Relaxed structures from a DFT study of the Al vacancy on Al/Cu-terminated C2/m CuAl(20-1)

They can include metastable forms and reference structures, such as a clean host or a free molecule. Learned potentials proposed many of the starting structures, and made any amorphous part.

A slab (39 Al and 40 Cu atoms), relaxed in r2SCAN with the first 35 atoms held:
79
Lattice="10.164 -5.9908 0 10.164 5.9908 0 0 0 23" pbc="T T F"
Cu 8.131 -3.924 6.5
Cu 12.197 -3.924 6.5
Cu 6.098 2.066 6.5
Cu 10.164 2.066 6.5
Cu 14.23 2.066 6.5
Al 4.066 -1.469 7.343
Al 8.131 -1.469 7.343
Al 12.197 -1.469 7.343
Al 16.262 -1.469 7.343
Al 10.164 4.522 7.343
Al 10.164 -4.449 7.852
Al 4.066 1.542 7.852
Al 8.131 1.542 7.852
Al 12.197 1.542 7.852
Al 16.262 1.542 7.852
Cu 2.033 0.058 8.049
Cu 6.098 0.058 8.049
Cu 10.164 0.058 8.049
Cu 14.23 0.058 8.049
Cu 18.295 0.058 8.049
Cu 8.131 -3.479 9.004
Cu 12.197 -3.479 9.004
Cu 6.098 2.512 9.004
Cu 10.164 2.512 9.004
Cu 14.23 2.512 9.004
Al 6.098 -1.962 9.31
Al 10.164 -1.962 9.31
Al 14.23 -1.962 9.31
Al 8.131 4.029 9.31
Al 12.197 4.029 9.31
Cu 4.066 -0.445 9.616
Cu 8.131 -0.445 9.616
Cu 12.197 -0.445 9.616
Cu 16.262 -0.445 9.616
Cu 10.164 5.545 9.616
Cu 4.066 1.978 10.544
Cu 10.166 -4.004 10.589
Cu 8.13 1.986 10.589
Cu 12.205 1.98 10.589
Cu 16.254 1.98 10.589
Al 2.033 0.507 10.792
Al 6.099 0.506 10.792
Al 10.162 0.513 10.795
Al 14.23 0.501 10.794
Al 18.298 0.513 10.795
Al 8.098 -2.507 11.3
Al 12.21 -2.474 11.289
Al 6.086 3.517 11.289
Al 10.197 3.484 11.3
Al 14.23 3.502 11.29
Cu 8.126 -0.061 12.09
Cu 4.066 -0.008 12.086
Cu 12.195 -0.041 12.093
Cu 16.265 -0.041 12.092
Cu 10.17 5.929 12.09
Al 10.165 -3.488 13.111
Al 14.23 -3.479 13.075
Al 12.294 2.447 13.143
Al 16.165 2.447 13.144
Al 8.131 2.503 13.111
Al 2.037 -0.7 13.523
Al 6.095 -0.702 13.525
Al 10.144 -0.746 13.541
Al 18.316 -0.746 13.541
Al 14.23 -0.635 13.501
Cu 4.065 -2.052 13.632
Cu 8.102 -2.094 13.661
Cu 12.215 -2.074 13.664
Cu 16.245 -2.075 13.664
Cu 10.195 3.897 13.661
Cu 10.166 -5.596 14.471
Cu 12.14 0.336 14.474
Cu 16.32 0.335 14.473
Cu 4.066 0.416 14.465
Cu 8.13 0.395 14.471
Al 8.127 -4.246 14.748
Al 10.169 1.744 14.748
Al 12.204 -4.224 14.789
Al 6.093 1.766 14.788

A slab (39 Al and 40 Cu atoms), relaxed in r2SCAN with the first 35 atoms held:
79
Lattice="10.164 -5.9908 0 10.164 5.9908 0 0 0 23" pbc="T T F"
Cu 8.131 -3.924 6.5
Cu 12.197 -3.924 6.5
Cu 6.098 2.066 6.5
Cu 10.164 2.066 6.5
Cu 14.23 2.066 6.5
Al 4.066 -1.469 7.343
Al 8.131 -1.469 7.343
Al 12.197 -1.469 7.343
Al 16.262 -1.469 7.343
Al 10.164 4.522 7.343
Al 10.164 -4.449 7.852
Al 4.066 1.542 7.852
Al 8.131 1.542 7.852
Al 12.197 1.542 7.852
Al 16.262 1.542 7.852
Cu 2.033 0.058 8.049
Cu 6.098 0.058 8.049
Cu 10.164 0.058 8.049
Cu 14.23 0.058 8.049
Cu 18.295 0.058 8.049
Cu 8.131 -3.479 9.004
Cu 12.197 -3.479 9.004
Cu 6.098 2.512 9.004
Cu 10.164 2.512 9.004
Cu 14.23 2.512 9.004
Al 6.098 -1.962 9.31
Al 10.164 -1.962 9.31
Al 14.23 -1.962 9.31
Al 8.131 4.029 9.31
Al 12.197 4.029 9.31
Cu 4.066 -0.445 9.616
Cu 8.131 -0.445 9.616
Cu 12.197 -0.445 9.616
Cu 16.262 -0.445 9.616
Cu 10.164 5.545 9.616
Cu 4.091 1.985 10.537
Cu 10.145 -4 10.588
Cu 8.128 1.985 10.591
Cu 12.205 1.974 10.584
Cu 16.253 1.979 10.589
Al 2.035 0.516 10.69
Al 6.086 0.502 10.796
Al 10.157 0.507 10.804
Al 14.232 0.496 10.8
Al 18.307 0.508 10.804
Al 8.083 -2.502 11.304
Al 12.215 -2.499 11.262
Al 6.103 3.521 11.289
Al 10.202 3.487 11.319
Al 14.234 3.518 11.309
Cu 8.11 -0.068 12.097
Cu 12.194 -0.07 12.084
Cu 16.269 -0.05 12.094
Cu 4.01 0.013 12.09
Cu 10.238 5.936 12.098
Al 10.001 -3.492 13.124
Al 14.356 -3.479 13.083
Al 12.317 2.402 13.136
Al 16.146 2.414 13.145
Al 8.13 2.467 13.12
Al 10.132 -0.785 13.519
Al 18.31 -0.758 13.492
Al 6.066 -0.728 13.494
Al 14.217 -0.675 13.485
Al 2.022 1.186 13.474
Cu 12.195 -2.202 13.613
Cu 4.045 -2.083 13.668
Cu 8.051 -2.119 13.692
Cu 16.265 -2.099 13.692
Cu 10.171 3.858 13.69
Cu 10.132 -5.706 14.485
Cu 4.071 0.305 14.494
Cu 12.13 0.259 14.454
Cu 16.29 0.299 14.478
Cu 8.13 0.356 14.482
Al 12.186 4.781 14.635
Al 10.186 1.697 14.747
Al 8.072 -4.3 14.793
Al 6.118 1.71 14.821

A slab (39 Al and 40 Cu atoms), relaxed in r2SCAN with the first 35 atoms held:
79
Lattice="10.164 -5.9908 0 10.164 5.9908 0 0 0 23" pbc="T T F"
Cu 8.131 -3.924 6.5
Cu 12.197 -3.924 6.5
Cu 6.098 2.066 6.5
Cu 10.164 2.066 6.5
Cu 14.23 2.066 6.5
Al 4.066 -1.469 7.343
Al 8.131 -1.469 7.343
Al 12.197 -1.469 7.343
Al 16.262 -1.469 7.343
Al 10.164 4.522 7.343
Al 10.164 -4.449 7.852
Al 4.066 1.542 7.852
Al 8.131 1.542 7.852
Al 12.197 1.542 7.852
Al 16.262 1.542 7.852
Cu 2.033 0.058 8.049
Cu 6.098 0.058 8.049
Cu 10.164 0.058 8.049
Cu 14.23 0.058 8.049
Cu 18.295 0.058 8.049
Cu 8.131 -3.479 9.004
Cu 12.197 -3.479 9.004
Cu 6.098 2.512 9.004
Cu 10.164 2.512 9.004
Cu 14.23 2.512 9.004
Al 6.098 -1.962 9.31
Al 10.164 -1.962 9.31
Al 14.23 -1.962 9.31
Al 8.131 4.029 9.31
Al 12.197 4.029 9.31
Cu 4.066 -0.445 9.616
Cu 8.131 -0.445 9.616
Cu 12.197 -0.445 9.616
Cu 16.262 -0.445 9.616
Cu 10.164 5.545 9.616
Cu 4.065 1.945 10.444
Cu 10.159 -4.006 10.601
Cu 8.13 1.99 10.61
Cu 12.216 2.004 10.632
Cu 16.257 1.984 10.582
Al 2.026 0.498 10.815
Al 6.108 0.501 10.794
Al 10.17 0.524 10.782
Al 14.235 0.514 10.765
Al 18.292 0.504 10.795
Al 8.088 -2.501 11.306
Al 12.16 -2.461 11.283
Al 6.15 3.54 11.3
Al 10.169 3.467 11.323
Al 14.249 3.52 11.31
Cu 8.144 -0.059 12.084
Cu 4.079 -0.019 12.097
Cu 12.206 -0.04 12.084
Cu 16.261 -0.018 12.098
Cu 10.156 5.912 12.095
Al 4.1 2.41 12.798
Al 6.009 -3.542 13.143
Al 10.188 -3.526 13.121
Al 8.048 2.435 13.173
Al 12.335 2.474 13.194
Al 10.186 -0.799 13.472
Al 18.302 -0.784 13.518
Al 6.123 -0.609 13.487
Al 14.235 -0.558 13.459
Al 2.059 -0.654 13.555
Cu 8.097 -2.103 13.672
Cu 12.287 -2.104 13.69
Cu 16.176 -2.103 13.706
Cu 4.11 -1.991 13.666
Cu 10.207 3.902 13.676
Cu 10.177 -5.604 14.486
Cu 8.234 0.305 14.465
Cu 12.141 0.318 14.466
Cu 16.331 0.32 14.488
Cu 4.106 0.57 14.482
Al 10.186 1.73 14.703
Al 8.137 -4.267 14.75
Al 12.178 -4.217 14.909
Al 14.338 -2.755 15.24

A slab (64 Al and 64 Cu atoms), relaxed in r2SCAN with the first 56 atoms held:
128
Lattice="8.1312 -11.9816 0 8.1312 11.9816 0 0 0 23" pbc="T T F"
Cu 4.066 -3.924 6.5
Cu 8.131 -3.924 6.5
Cu 12.197 -3.924 6.5
Cu 2.033 2.066 6.5
Cu 6.098 2.066 6.5
Cu 10.164 2.066 6.5
Cu 14.23 2.066 6.5
Cu 8.131 8.057 6.5
Al 6.098 -7.46 7.343
Al 10.164 -7.46 7.343
Al 4.066 -1.469 7.343
Al 8.131 -1.469 7.343
Al 12.197 -1.469 7.343
Al 6.098 4.522 7.343
Al 10.164 4.522 7.343
Al 8.131 10.513 7.343
Al 8.131 -10.44 7.852
Al 6.098 -4.449 7.852
Al 10.164 -4.449 7.852
Al 4.066 1.542 7.852
Al 8.131 1.542 7.852
Al 12.197 1.542 7.852
Al 6.098 7.533 7.852
Al 10.164 7.533 7.852
Cu 4.066 -5.933 8.049
Cu 8.131 -5.933 8.049
Cu 12.197 -5.933 8.049
Cu 2.033 0.058 8.049
Cu 6.098 0.058 8.049
Cu 10.164 0.058 8.049
Cu 14.23 0.058 8.049
Cu 8.131 6.049 8.049
Cu 4.066 -3.479 9.004
Cu 8.131 -3.479 9.004
Cu 12.197 -3.479 9.004
Cu 2.033 2.512 9.004
Cu 6.098 2.512 9.004
Cu 10.164 2.512 9.004
Cu 14.23 2.512 9.004
Cu 8.131 8.502 9.004
Al 8.131 -7.953 9.31
Al 2.033 -1.962 9.31
Al 6.098 -1.962 9.31
Al 10.164 -1.962 9.31
Al 14.23 -1.962 9.31
Al 4.066 4.029 9.31
Al 8.131 4.029 9.31
Al 12.197 4.029 9.31
Cu 6.098 -6.436 9.616
Cu 10.164 -6.436 9.616
Cu 4.066 -0.445 9.616
Cu 8.131 -0.445 9.616
Cu 12.197 -0.445 9.616
Cu 6.098 5.546 9.616
Cu 10.164 5.545 9.616
Cu 8.131 11.536 9.616
Cu 8.131 -10.007 10.566
Cu 6.098 -4.016 10.566
Cu 10.164 -4.016 10.566
Cu 4.066 1.974 10.566
Cu 8.131 1.974 10.566
Cu 12.197 1.974 10.566
Cu 6.098 7.965 10.566
Cu 10.164 7.965 10.566
Al 4.066 -5.493 10.794
Al 8.131 -5.493 10.794
Al 12.197 -5.493 10.794
Al 2.033 0.497 10.794
Al 6.098 0.497 10.794
Al 10.164 0.497 10.794
Al 14.23 0.497 10.794
Al 8.131 6.488 10.794
Al 6.098 -8.473 11.285
Al 10.164 -8.473 11.285
Al 4.066 -2.482 11.285
Al 8.131 -2.482 11.285
Al 12.197 -2.482 11.285
Al 6.098 3.509 11.285
Al 10.164 3.509 11.285
Al 8.131 9.499 11.285
Cu 6.098 -6.034 12.099
Cu 10.164 -6.034 12.099
Cu 4.066 -0.043 12.099
Cu 8.131 -0.043 12.099
Cu 12.197 -0.043 12.099
Cu 6.098 5.948 12.099
Cu 10.164 5.948 12.099
Cu 8.131 11.939 12.099
Al 8.131 -9.47 13.094
Al 6.098 -3.479 13.094
Al 10.164 -3.48 13.094
Al 4.066 2.511 13.094
Al 8.131 2.511 13.094
Al 12.197 2.511 13.094
Al 6.098 8.502 13.094
Al 10.164 8.502 13.094
Al 8.131 -6.714 13.57
Al 2.033 -0.724 13.57
Al 6.098 -0.724 13.57
Al 10.164 -0.724 13.57
Al 14.23 -0.724 13.57
Al 4.066 5.267 13.57
Al 8.131 5.267 13.57
Al 12.197 5.267 13.57
Cu 6.098 -8.074 13.652
Cu 10.164 -8.074 13.652
Cu 4.066 -2.083 13.652
Cu 8.131 -2.083 13.652
Cu 12.197 -2.083 13.652
Cu 6.098 3.908 13.652
Cu 10.164 3.908 13.652
Cu 8.131 9.898 13.652
Cu 8.131 -11.588 14.474
Cu 6.098 -5.597 14.474
Cu 10.164 -5.597 14.474
Cu 4.066 0.394 14.474
Cu 8.131 0.394 14.474
Cu 12.197 0.394 14.474
Cu 6.098 6.384 14.474
Cu 10.164 6.384 14.474
Al 4.066 -4.235 14.764
Al 8.131 -4.235 14.764
Al 12.197 -4.235 14.764
Al 2.033 1.756 14.764
Al 6.098 1.756 14.764
Al 10.164 1.756 14.764
Al 14.23 1.756 14.764
Al 8.131 7.747 14.764

A slab (63 Al and 64 Cu atoms), relaxed in r2SCAN with the first 56 atoms held:
127
Lattice="8.1312 -11.9816 0 8.1312 11.9816 0 0 0 23" pbc="T T F"
Cu 4.066 -3.924 6.5
Cu 8.131 -3.924 6.5
Cu 12.197 -3.924 6.5
Cu 2.033 2.066 6.5
Cu 6.098 2.066 6.5
Cu 10.164 2.066 6.5
Cu 14.23 2.066 6.5
Cu 8.131 8.057 6.5
Al 6.098 -7.46 7.343
Al 10.164 -7.46 7.343
Al 4.066 -1.469 7.343
Al 8.131 -1.469 7.343
Al 12.197 -1.469 7.343
Al 6.098 4.522 7.343
Al 10.164 4.522 7.343
Al 8.131 10.513 7.343
Al 8.131 -10.44 7.852
Al 6.098 -4.449 7.852
Al 10.164 -4.449 7.852
Al 4.066 1.542 7.852
Al 8.131 1.542 7.852
Al 12.197 1.542 7.852
Al 6.098 7.533 7.852
Al 10.164 7.533 7.852
Cu 4.066 -5.933 8.049
Cu 8.131 -5.933 8.049
Cu 12.197 -5.933 8.049
Cu 2.033 0.058 8.049
Cu 6.098 0.058 8.049
Cu 10.164 0.058 8.049
Cu 14.23 0.058 8.049
Cu 8.131 6.049 8.049
Cu 4.066 -3.479 9.004
Cu 8.131 -3.479 9.004
Cu 12.197 -3.479 9.004
Cu 2.033 2.512 9.004
Cu 6.098 2.512 9.004
Cu 10.164 2.512 9.004
Cu 14.23 2.512 9.004
Cu 8.131 8.502 9.004
Al 8.131 -7.953 9.31
Al 2.033 -1.962 9.31
Al 6.098 -1.962 9.31
Al 10.164 -1.962 9.31
Al 14.23 -1.962 9.31
Al 4.066 4.029 9.31
Al 8.131 4.029 9.31
Al 12.197 4.029 9.31
Cu 6.098 -6.436 9.616
Cu 10.164 -6.436 9.616
Cu 4.066 -0.445 9.616
Cu 8.131 -0.445 9.616
Cu 12.197 -0.445 9.616
Cu 6.098 5.546 9.616
Cu 10.164 5.545 9.616
Cu 8.131 11.536 9.616
Cu 10.164 -4.008 10.544
Cu 8.139 -10.004 10.582
Cu 6.091 -4.011 10.576
Cu 4.058 1.978 10.582
Cu 8.128 1.98 10.571
Cu 12.2 1.98 10.571
Cu 6.106 7.97 10.576
Cu 10.164 7.961 10.557
Al 4.064 -5.493 10.8
Al 8.127 -5.49 10.79
Al 12.201 -5.49 10.79
Al 2.033 0.494 10.797
Al 6.098 0.501 10.789
Al 10.164 0.504 10.785
Al 14.23 0.501 10.789
Al 8.132 6.488 10.8
Al 6.135 -8.495 11.3
Al 10.164 -8.485 11.292
Al 4.053 -2.471 11.291
Al 8.126 -2.485 11.285
Al 12.202 -2.484 11.285
Al 6.061 3.486 11.3
Al 10.164 3.516 11.284
Al 8.144 9.511 11.291
Cu 6.099 -6.047 12.099
Cu 10.164 -5.997 12.084
Cu 4.068 -0.036 12.095
Cu 8.14 -0.042 12.088
Cu 12.188 -0.042 12.089
Cu 6.098 5.934 12.099
Cu 10.164 5.953 12.103
Cu 8.129 11.946 12.095
Al 8.225 -9.521 13.138
Al 6.089 -3.485 13.101
Al 10.164 -3.478 13.076
Al 3.971 2.46 13.139
Al 8.132 2.514 13.095
Al 12.197 2.514 13.096
Al 6.108 8.496 13.101
Al 10.164 8.5 13.082
Al 8.129 -6.702 13.536
Al 6.116 -0.75 13.53
Al 14.213 -0.75 13.529
Al 2.033 -0.639 13.513
Al 4.067 5.278 13.537
Cu 10.163 -8.041 13.627
Cu 8.14 -2.091 13.648
Cu 12.189 -2.091 13.648
Al 10.164 -0.726 13.561
Al 8.134 5.276 13.571
Al 12.194 5.276 13.572
Cu 6.107 -8.075 13.655
Cu 4.042 -2.075 13.663
Cu 6.09 3.906 13.655
Cu 10.164 3.906 13.654
Cu 8.155 9.907 13.663
Cu 8.073 -11.645 14.468
Cu 6.097 -5.59 14.472
Cu 10.164 -5.584 14.454
Cu 4.125 0.337 14.468
Cu 8.128 0.385 14.466
Cu 12.201 0.385 14.466
Cu 6.1 6.392 14.472
Cu 10.164 6.39 14.48
Al 6.095 1.742 14.72
Al 14.233 1.743 14.72
Al 4.06 -4.23 14.773
Al 8.135 -4.235 14.764
Al 12.193 -4.235 14.763
Al 10.164 1.748 14.763
Al 8.137 7.752 14.773

A slab (63 Al and 64 Cu atoms), relaxed in r2SCAN with the first 56 atoms held:
127
Lattice="8.1312 -11.9816 0 8.1312 11.9816 0 0 0 23" pbc="T T F"
Cu 4.066 -3.924 6.5
Cu 8.131 -3.924 6.5
Cu 12.197 -3.924 6.5
Cu 2.033 2.066 6.5
Cu 6.098 2.066 6.5
Cu 10.164 2.066 6.5
Cu 14.23 2.066 6.5
Cu 8.131 8.057 6.5
Al 6.098 -7.46 7.343
Al 10.164 -7.46 7.343
Al 4.066 -1.469 7.343
Al 8.131 -1.469 7.343
Al 12.197 -1.469 7.343
Al 6.098 4.522 7.343
Al 10.164 4.522 7.343
Al 8.131 10.513 7.343
Al 8.131 -10.44 7.852
Al 6.098 -4.449 7.852
Al 10.164 -4.449 7.852
Al 4.066 1.542 7.852
Al 8.131 1.542 7.852
Al 12.197 1.542 7.852
Al 6.098 7.533 7.852
Al 10.164 7.533 7.852
Cu 4.066 -5.933 8.049
Cu 8.131 -5.933 8.049
Cu 12.197 -5.933 8.049
Cu 2.033 0.058 8.049
Cu 6.098 0.058 8.049
Cu 10.164 0.058 8.049
Cu 14.23 0.058 8.049
Cu 8.131 6.049 8.049
Cu 4.066 -3.479 9.004
Cu 8.131 -3.479 9.004
Cu 12.197 -3.479 9.004
Cu 2.033 2.512 9.004
Cu 6.098 2.512 9.004
Cu 10.164 2.512 9.004
Cu 14.23 2.512 9.004
Cu 8.131 8.502 9.004
Al 8.131 -7.953 9.31
Al 2.033 -1.962 9.31
Al 6.098 -1.962 9.31
Al 10.164 -1.962 9.31
Al 14.23 -1.962 9.31
Al 4.066 4.029 9.31
Al 8.131 4.029 9.31
Al 12.197 4.029 9.31
Cu 6.098 -6.436 9.616
Cu 10.164 -6.436 9.616
Cu 4.066 -0.445 9.616
Cu 8.131 -0.445 9.616
Cu 12.197 -0.445 9.616
Cu 6.098 5.546 9.616
Cu 10.164 5.545 9.616
Cu 8.131 11.536 9.616
Cu 10.139 -3.999 10.542
Cu 8.142 -10.004 10.584
Cu 6.093 -4.015 10.576
Cu 4.057 1.976 10.584
Cu 8.126 1.98 10.576
Cu 12.199 1.975 10.558
Cu 6.127 7.979 10.579
Cu 10.165 7.959 10.555
Al 12.197 -5.478 10.684
Al 4.067 -5.498 10.798
Al 8.137 -5.496 10.796
Al 2.033 0.496 10.796
Al 6.098 0.501 10.791
Al 10.161 0.502 10.793
Al 14.233 0.498 10.8
Al 8.125 6.484 10.807
Al 6.133 -8.501 11.299
Al 10.155 -8.465 11.312
Al 4.056 -2.474 11.293
Al 8.11 -2.479 11.29
Al 12.2 -2.505 11.261
Al 6.061 3.495 11.318
Al 10.165 3.509 11.287
Al 8.162 9.512 11.295
Cu 6.109 -6.056 12.097
Cu 10.216 -5.973 12.087
Cu 12.187 -0.067 12.082
Cu 4.067 -0.045 12.096
Cu 8.135 -0.048 12.098
Cu 6.035 5.95 12.102
Cu 10.164 5.945 12.099
Cu 8.136 11.937 12.1
Al 8.219 -9.541 13.134
Al 6.081 -3.513 13.106
Al 10.029 -3.474 13.094
Al 3.954 2.434 13.126
Al 8.141 2.491 13.1
Al 12.204 2.483 13.083
Al 6.259 8.514 13.124
Al 10.18 8.474 13.083
Al 8.14 -6.733 13.513
Al 12.206 -4.792 13.457
Al 6.107 -0.76 13.522
Al 14.216 -0.761 13.513
Al 10.166 -0.745 13.544
Al 2.048 -0.642 13.515
Al 8.151 5.266 13.525
Al 12.2 5.26 13.539
Cu 12.195 -2.199 13.606
Cu 6.108 -8.101 13.657
Cu 10.173 -8.073 13.672
Cu 4.045 -2.097 13.668
Cu 8.11 -2.104 13.679
Cu 6.117 3.895 13.679
Cu 10.176 3.881 13.659
Cu 8.195 9.898 13.69
Cu 12.203 0.351 14.449
Cu 8.082 -11.653 14.471
Cu 10.152 -5.685 14.479
Cu 6.089 -5.627 14.474
Cu 4.131 0.314 14.477
Cu 8.123 0.375 14.475
Cu 6.133 6.307 14.479
Cu 10.187 6.354 14.486
Al 4.083 4.797 14.597
Al 6.083 1.739 14.729
Al 14.229 1.716 14.729
Al 4.064 -4.252 14.789
Al 8.098 -4.287 14.797
Al 10.177 1.717 14.766
Al 8.194 7.709 14.813

A slab (63 Al and 64 Cu atoms), relaxed in r2SCAN with the first 56 atoms held:
127
Lattice="8.1312 -11.9816 0 8.1312 11.9816 0 0 0 23" pbc="T T F"
Cu 4.066 -3.924 6.5
Cu 8.131 -3.924 6.5
Cu 12.197 -3.924 6.5
Cu 2.033 2.066 6.5
Cu 6.098 2.066 6.5
Cu 10.164 2.066 6.5
Cu 14.23 2.066 6.5
Cu 8.131 8.057 6.5
Al 6.098 -7.46 7.343
Al 10.164 -7.46 7.343
Al 4.066 -1.469 7.343
Al 8.131 -1.469 7.343
Al 12.197 -1.469 7.343
Al 6.098 4.522 7.343
Al 10.164 4.522 7.343
Al 8.131 10.513 7.343
Al 8.131 -10.44 7.852
Al 6.098 -4.449 7.852
Al 10.164 -4.449 7.852
Al 4.066 1.542 7.852
Al 8.131 1.542 7.852
Al 12.197 1.542 7.852
Al 6.098 7.533 7.852
Al 10.164 7.533 7.852
Cu 4.066 -5.933 8.049
Cu 8.131 -5.933 8.049
Cu 12.197 -5.933 8.049
Cu 2.033 0.058 8.049
Cu 6.098 0.058 8.049
Cu 10.164 0.058 8.049
Cu 14.23 0.058 8.049
Cu 8.131 6.049 8.049
Cu 4.066 -3.479 9.004
Cu 8.131 -3.479 9.004
Cu 12.197 -3.479 9.004
Cu 2.033 2.512 9.004
Cu 6.098 2.512 9.004
Cu 10.164 2.512 9.004
Cu 14.23 2.512 9.004
Cu 8.131 8.502 9.004
Al 8.131 -7.953 9.31
Al 2.033 -1.962 9.31
Al 6.098 -1.962 9.31
Al 10.164 -1.962 9.31
Al 14.23 -1.962 9.31
Al 4.066 4.029 9.31
Al 8.131 4.029 9.31
Al 12.197 4.029 9.31
Cu 6.098 -6.436 9.616
Cu 10.164 -6.436 9.616
Cu 4.066 -0.445 9.616
Cu 8.131 -0.445 9.616
Cu 12.197 -0.445 9.616
Cu 6.098 5.546 9.616
Cu 10.164 5.545 9.616
Cu 8.131 11.536 9.616
Cu 10.166 7.931 10.462
Cu 8.133 -9.996 10.578
Cu 6.085 -4.011 10.587
Cu 10.164 -4.004 10.55
Cu 4.064 1.988 10.597
Cu 8.132 1.979 10.569
Cu 12.193 1.991 10.602
Cu 6.111 7.972 10.599
Al 4.066 -5.509 10.816
Al 8.123 -5.486 10.779
Al 12.196 -5.488 10.789
Al 2.033 0.507 10.765
Al 6.103 0.505 10.783
Al 10.167 0.505 10.794
Al 14.228 0.505 10.788
Al 8.127 6.482 10.811
Al 6.128 -8.49 11.306
Al 10.158 -8.486 11.296
Al 4.09 -2.463 11.286
Al 8.118 -2.482 11.284
Al 12.238 -2.508 11.301
Al 6.075 3.5 11.304
Al 10.15 3.526 11.301
Al 8.087 9.523 11.304
Cu 6.107 -6.047 12.101
Cu 10.145 -6 12.078
Cu 12.199 -0.063 12.092
Cu 4.074 -0.035 12.09
Cu 8.141 -0.042 12.09
Cu 6.086 5.939 12.102
Cu 10.155 5.938 12.118
Cu 8.132 11.964 12.09
Al 10.125 8.386 12.824
Al 8.207 -9.532 13.136
Al 6.065 -3.497 13.111
Al 10.164 -3.48 13.079
Al 8.123 2.514 13.092
Al 12.177 2.537 13.126
Al 3.968 2.447 13.154
Al 6.202 8.428 13.167
Al 8.112 -6.707 13.537
Al 14.239 -0.784 13.513
Al 6.112 -0.747 13.493
Al 2.035 -0.533 13.452
Al 4.034 5.241 13.5
Al 8.119 5.356 13.528
Cu 10.136 -8.057 13.633
Cu 8.133 -2.094 13.647
Al 10.162 -0.724 13.561
Al 12.17 5.327 13.582
Cu 6.083 -8.068 13.667
Cu 3.989 -2.077 13.688
Cu 12.201 -2.099 13.656
Cu 6.098 3.902 13.669
Cu 10.131 3.939 13.692
Cu 8.236 9.882 13.706
Cu 8.068 -11.661 14.481
Cu 6.072 -5.579 14.488
Cu 10.157 -5.596 14.45
Cu 4.132 0.331 14.477
Cu 8.124 0.382 14.469
Cu 12.202 0.381 14.458
Cu 6.022 6.31 14.48
Cu 10.13 6.533 14.5
Al 12.187 -4.254 14.733
Al 6.1 1.738 14.743
Al 14.229 1.73 14.723
Al 8.129 -4.242 14.762
Al 10.153 1.743 14.776
Al 4.072 -4.203 14.885
Al 1.955 -2.687 15.246
